Relaxed structures: R-3m PdCoO2(01-12) on Im-3m Li(110)

3 cells of PdCoO2(01-12) on 6 of Li(110), with [01-1-1] along [1-1-1]; the film is strained by +0.7% and −1.9% in the plane and +0.8% along its normal. The learned potential PET-MAD placed the film on the substrate, for up to three pairs of terminations. DFT then relaxed up to 6 Å on each side of the interface, with the rest of the substrate held and the rest of the film rigid, and the same atoms of each slab alone.

The interface (15 Co, 30 Li, 30 O and 15 Pd atoms), relaxed in r2SCAN+rVV10:
90
Lattice="-6.0169 0 0 0 -8.5092 0 0 0 35.84" pbc="T T F"
Li -3.017 -8.492 7.118
Li -0.009 -8.492 7.118
Li -4.02 -5.656 7.118
Li -1.012 -5.656 7.118
Li -5.023 -2.82 7.118
Li -2.014 -2.82 7.118
Li -5.009 -7.088 9.478
Li -2.001 -7.088 9.478
Li -6.012 -4.252 9.478
Li -3.004 -4.252 9.478
Li -4.006 -1.415 9.478
Li -0.998 -1.415 9.478
Li -4.011 -5.673 11.894
Li -1.003 -5.673 11.894
Li -5.014 -2.836 11.894
Li -2.006 -2.836 11.894
Li -3.009 0 11.894
Li 0 0 11.894
Li -1.875 -7.096 14.173
Li -4.884 -7.092 14.322
Li -3.331 -4.285 14.308
Li -0.291 -4.293 14.341
Li -0.807 -1.41 14.295
Li -3.849 -1.402 14.385
Li -2.149 -8.488 16.883
Li -2.117 -5.65 16.881
Li -2.111 -2.822 16.867
Li -5.276 -7.068 17.115
Li -5.183 -4.227 17.089
Li -5.285 -1.397 17.074
O -1.492 -7.068 17.992
O -1.492 -4.233 17.999
O -1.488 -1.398 17.981
Co -0.458 -8.49 18.692
Co -0.453 -5.647 18.69
Co -0.452 -2.817 18.687
Pd -3.391 -1.4 18.747
Pd -3.387 -7.068 18.765
Pd -3.379 -4.233 18.773
O -5.351 -7.07 19.249
O -5.35 -1.398 19.247
O -5.347 -4.232 19.252
O -0.947 -8.488 20.586
O -0.947 -5.652 20.588
O -0.946 -2.814 20.586
Pd -2.829 -8.49 21.137
Co -5.854 -7.07 21.101
Pd -2.828 -5.653 21.142
Co -5.853 -4.233 21.101
Pd -2.828 -2.813 21.14
Co -5.853 -1.397 21.1
O -4.737 -8.488 21.653
O -4.737 -5.652 21.654
O -4.737 -2.814 21.654
O -0.337 -7.07 22.923
O -0.337 -4.233 22.923
O -0.337 -1.397 22.922
Co -5.244 -8.487 23.473
Pd -2.237 -7.072 23.473
Co -5.244 -5.651 23.473
Pd -2.237 -4.235 23.473
Co -5.244 -2.814 23.473
Pd -2.237 -1.399 23.473
O -4.135 -7.069 24.024
O -4.135 -4.233 24.024
O -4.135 -1.397 24.024
O -5.758 -8.486 25.286
O -5.758 -5.649 25.286
O -5.758 -2.813 25.286
Pd -1.642 -8.485 25.824
Co -4.654 -7.068 25.85
Pd -1.642 -5.649 25.824
Co -4.654 -4.231 25.85
Pd -1.642 -2.812 25.824
Co -4.654 -1.395 25.85
O -3.545 -8.485 26.383
O -3.545 -5.649 26.383
O -3.545 -2.812 26.383
O -5.139 -7.066 27.695
O -5.139 -4.229 27.695
O -5.139 -1.393 27.695
Pd -1.074 -7.065 28.145
Pd -1.074 -4.228 28.145
Pd -1.074 -1.392 28.145
Co -3.95 -8.484 28.181
Co -3.95 -5.648 28.181
Co -3.95 -2.811 28.181
O -2.936 -7.067 28.753
O -2.936 -4.23 28.753
O -2.936 -1.394 28.753

The strained slab of R-3m PdCoO2(01-12) alone (15 Co, 30 O and 15 Pd atoms), relaxed in r2SCAN+rVV10:
60
Lattice="-6.0169 0 0 0 -8.5092 0 0 0 24" pbc="T T F"
O -1.531 -7.07 6.728
O -1.531 -4.233 6.729
O -1.531 -1.397 6.729
Co -0.507 -8.488 7.293
Pd -3.397 -7.07 7.317
Co -0.507 -5.652 7.293
Pd -3.397 -4.234 7.317
Co -0.507 -2.815 7.293
Pd -3.397 -1.397 7.317
O -5.341 -7.07 7.793
O -5.341 -4.233 7.793
O -5.341 -1.397 7.793
O -0.919 -8.488 9.093
O -0.919 -5.651 9.093
O -0.919 -2.815 9.093
Pd -2.816 -8.488 9.644
Co -5.823 -7.069 9.622
Pd -2.816 -5.652 9.644
Co -5.823 -4.233 9.622
Pd -2.816 -2.815 9.644
Co -5.823 -1.397 9.622
O -4.713 -8.488 10.182
O -4.713 -5.651 10.182
O -4.713 -2.815 10.182
O -0.319 -7.069 11.45
O -0.319 -4.233 11.45
O -0.319 -1.396 11.45
Co -5.226 -8.486 12
Pd -2.219 -7.071 12
Co -5.226 -5.65 12
Pd -2.219 -4.235 12
Co -5.226 -2.814 12
Pd -2.219 -1.398 12
O -4.117 -7.069 12.551
O -4.117 -4.232 12.551
O -4.117 -1.396 12.551
O -5.74 -8.485 13.813
O -5.74 -5.649 13.813
O -5.74 -2.812 13.813
Pd -1.624 -8.484 14.351
Co -4.636 -7.067 14.377
Pd -1.624 -5.648 14.351
Co -4.636 -4.231 14.377
Pd -1.624 -2.812 14.351
Co -4.636 -1.394 14.377
O -3.527 -8.485 14.91
O -3.527 -5.648 14.91
O -3.527 -2.812 14.91
O -5.121 -7.065 16.222
O -5.121 -4.229 16.222
O -5.121 -1.393 16.222
Co -3.932 -8.484 16.708
Pd -1.056 -7.064 16.672
Co -3.932 -5.647 16.708
Pd -1.056 -4.228 16.672
Co -3.932 -2.811 16.708
Pd -1.056 -1.391 16.672
O -2.917 -7.066 17.281
O -2.917 -4.23 17.281
O -2.917 -1.393 17.281
